Relaxed structures: ScAs on GaAs(110)

The contact is strained to fit the semiconductor's face, in one or more orientations, and the learned potential PET-MAD chose the terminations. DFT then relaxed each cell, with the semiconductor's middle held.

A periodic cell with two interfaces (As44Ga30Sc14), relaxed in r2SCAN:
88
Lattice="4.0097 5.6706 0 -4.0097 5.6706 0 -0.0198 -0.0208 43.6802" pbc="T T T"
Ga -2.005 2.835 0
Ga 2.005 2.835 0
As 0 4.253 0
As 0 9.924 0
Ga 0 0 2.005
Ga 0 5.671 2.005
As -2.005 7.088 2.005
As 2.005 7.088 2.005
Ga -2.005 2.835 4.01
Ga 2.005 2.835 4.01
As 0 4.253 4.01
As 0 9.924 4.01
Ga 0 0 6.015
Ga 0 5.671 6.015
As -2.005 7.088 6.015
As 2.005 7.088 6.015
As -0.003 4.249 8.012
Ga -2.008 8.496 8.026
Ga 2.002 8.496 8.026
As -0.003 9.92 8.012
Ga -0.005 -0.001 10.005
Ga -0.005 5.67 10.006
As -2.01 7.085 10.036
As 2 7.085 10.036
As -0.008 4.21 11.972
As -0.008 9.881 11.972
Ga -2.013 8.465 12.073
Ga 1.997 8.465 12.073
Ga -0.01 5.587 13.954
Ga -0.01 11.257 13.954
As -2.015 7.145 14.121
As 1.995 7.145 14.121
Sc -0.015 1.848 16.221
As -0.014 4.602 16.179
Sc -0.015 7.519 16.221
As -0.014 10.272 16.179
Sc -2.019 4.679 18.016
Sc 1.991 4.679 18.016
As -2.019 7.503 18.047
As 1.99 7.503 18.047
As -0.015 4.661 19.939
As -0.015 10.332 19.939
Sc -0.015 1.83 19.958
Sc -0.015 7.5 19.958
Sc -2.019 4.664 21.84
Sc 1.99 4.664 21.84
As -2.02 7.496 21.84
As 1.99 7.496 21.84
Sc -0.016 1.827 23.724
As -0.015 4.658 23.741
Sc -0.016 7.498 23.724
As -0.015 10.329 23.741
As -2.02 7.497 25.631
As 1.989 7.497 25.631
Sc -2.02 4.673 25.662
Sc 1.99 4.673 25.662
Sc -0.016 1.839 27.458
As -0.016 4.593 27.497
Sc -0.016 7.51 27.457
As -0.016 10.263 27.497
As -2.021 7.134 29.556
As 1.989 7.134 29.556
Ga -0.016 5.575 29.722
Ga -0.016 11.245 29.722
Ga -2.021 8.452 31.605
Ga 1.988 8.452 31.605
As -0.017 4.198 31.705
As -0.017 9.868 31.705
As -2.022 7.07 33.642
As 1.988 7.07 33.642
Ga -0.017 5.654 33.673
Ga 3.992 5.654 33.673
As -0.018 4.232 35.666
Ga -2.023 8.477 35.654
Ga 1.987 8.477 35.654
As -0.018 9.902 35.667
Ga -0.02 5.65 37.666
Ga 3.99 5.65 37.666
As -2.025 7.067 37.666
As 1.985 7.067 37.666
Ga 1.985 2.815 39.67
As -0.02 4.232 39.67
Ga 1.985 8.485 39.67
As -0.02 9.903 39.67
Ga -0.02 5.65 41.675
Ga 3.99 5.65 41.675
As -2.025 7.067 41.675
As 1.985 7.067 41.675

A periodic cell with two interfaces (As88Ga52Sc36), relaxed in r2SCAN:
176
Lattice="8.0194 0 0 0 11.3412 0 -2.0132 -3.8012 42.9564" pbc="T T T"
Ga 2.005 2.835 0
Ga 6.015 2.835 0
As 0 4.253 0
As 4.01 4.253 0
Ga 2.005 8.506 0
Ga 6.015 8.506 0
As 0 9.924 0
As 4.01 9.924 0
Ga 0 0 2.005
Ga 4.01 0 2.005
As 2.005 1.418 2.005
As 6.015 1.418 2.005
Ga 0 5.671 2.005
Ga 4.01 5.671 2.005
As 2.005 7.088 2.005
As 6.015 7.088 2.005
Ga 2.005 2.835 4.01
Ga 6.015 2.835 4.01
As 0 4.253 4.01
As 4.01 4.253 4.01
Ga 2.005 8.506 4.01
Ga 6.015 8.506 4.01
As 0 9.924 4.01
As 4.01 9.924 4.01
Ga 0 0 6.015
Ga 4.01 0 6.015
As 2.005 1.418 6.015
As 6.015 1.418 6.015
Ga 0 5.671 6.015
Ga 4.01 5.671 6.015
As 2.005 7.088 6.015
As 6.015 7.088 6.015
Ga 2.003 2.89 7.999
Ga 6.013 2.89 7.999
As -0.002 4.3 8.034
As 4.008 4.3 8.034
As -0.002 9.853 7.964
As 4.008 9.853 7.964
Ga 2.003 8.441 8.071
Ga 6.013 8.441 8.071
Ga -0.003 0.034 9.838
Ga 4.007 0.034 9.838
As 2.002 1.394 9.916
As 6.011 1.394 9.916
Ga -0.003 5.646 10.105
Ga 4.007 5.646 10.105
As 2.002 7.073 10.175
As 6.012 7.073 10.175
Ga 2.002 8.836 11.943
Ga 6.011 8.836 11.943
As -0.003 10.186 11.907
As 4.006 10.186 11.907
Ga 2.001 2.724 11.962
Ga 6.01 2.724 11.962
As -0.004 4.13 12.03
As 4.005 4.13 12.03
As 2 1.522 14.317
As 6.01 1.522 14.317
Sc -0.005 -0.402 14.539
Sc 4.005 -0.402 14.539
Sc -0.005 3.486 14.648
Sc 4.004 3.486 14.648
As 2 8.945 14.578
As 6.01 8.945 14.578
As 2 5.32 14.751
As 6.009 5.32 14.751
Sc -0.005 7.086 14.844
Sc 4.004 7.086 14.844
As -0.006 -0.38 17.285
As 4.004 -0.38 17.285
Sc 2 1.512 17.314
Sc 6.009 1.512 17.314
As -0.005 3.365 17.391
As 4.004 3.365 17.391
Sc 2 5.251 17.432
Sc 6.009 5.251 17.432
Sc 1.999 9.06 17.358
Sc 6.009 9.06 17.358
As -0.005 7.173 17.454
As 4.004 7.173 17.454
Sc -0.005 -0.387 20.087
Sc 4.004 -0.387 20.087
As 1.999 1.492 20.079
As 6.009 1.492 20.079
Sc -0.005 3.379 20.136
Sc 4.004 3.379 20.136
As 1.999 5.266 20.147
As 6.009 5.266 20.147
Sc -0.005 7.164 20.133
Sc 4.004 7.164 20.133
As 2 9.069 20.076
As 6.009 9.069 20.076
As -0.005 -0.383 22.833
As 4.005 -0.383 22.833
Sc 2 1.497 22.848
Sc 6.01 1.497 22.848
As -0.005 7.166 22.83
As 4.005 7.166 22.83
Sc 2 9.06 22.798
Sc 6.009 9.06 22.798
As -0.005 3.374 22.896
As 4.005 3.374 22.896
Sc 2 5.269 22.859
Sc 6.01 5.269 22.859
Sc -0.005 7.147 25.537
Sc 4.005 7.147 25.537
As 2 9.068 25.487
As 6.01 9.068 25.487
Sc -0.005 -0.391 25.572
Sc 4.005 -0.391 25.572
As 2 5.256 25.586
As 6.009 5.256 25.586
As 2 1.506 25.659
As 6.009 1.506 25.659
Sc -0.005 3.399 25.655
Sc 4.005 3.399 25.655
Sc 2 -2.356 28.102
Sc 6.01 -2.356 28.102
As -0.005 7.218 28.219
As 4.005 7.218 28.219
Sc 2 5.379 28.32
Sc 6.009 5.379 28.32
As -0.005 -0.501 28.363
As 4.005 -0.501 28.363
Sc 2 1.484 28.41
Sc 6.009 1.484 28.41
As -0.005 3.409 28.639
As 4.005 3.409 28.639
As 2 5.998 30.936
As 6.009 5.998 30.936
Ga -0.006 -0.627 31.005
Ga 4.004 -0.627 31.005
As 1.999 0.722 31.044
As 6.009 0.722 31.044
Ga -0.005 4.594 31.001
Ga 4.005 4.594 31.001
As -0.006 -2.39 32.776
As 4.003 -2.39 32.776
Ga 1.999 7.525 32.847
Ga 6.008 7.525 32.847
As -0.006 3.263 33.045
As 4.003 3.263 33.045
Ga 1.998 1.904 33.118
Ga 6.008 1.904 33.118
Ga -0.007 -1.029 34.886
Ga 4.003 -1.029 34.886
As 1.998 6.174 34.919
As 6.007 6.174 34.92
As 1.998 0.382 34.992
As 6.007 0.382 34.992
Ga -0.007 4.764 34.959
Ga 4.003 4.764 34.959
As -0.008 -2.384 36.942
As 4.001 -2.384 36.942
Ga 1.996 1.869 36.942
Ga 6.006 1.869 36.942
As -0.008 3.287 36.942
As 4.001 3.287 36.942
Ga 1.996 7.54 36.942
Ga 6.006 7.54 36.942
Ga -0.008 -0.966 38.947
Ga 4.001 -0.966 38.947
As 1.996 0.452 38.947
As 6.006 0.452 38.947
Ga -0.008 4.705 38.947
Ga 4.001 4.705 38.947
As 1.996 6.122 38.947
As 6.006 6.122 38.947
As -0.008 -2.384 40.951
As 4.001 -2.384 40.951
Ga 1.996 1.869 40.951
Ga 6.006 1.869 40.951
As -0.008 3.287 40.951
As 4.001 3.287 40.951
Ga 1.996 7.54 40.951
Ga 6.006 7.54 40.951
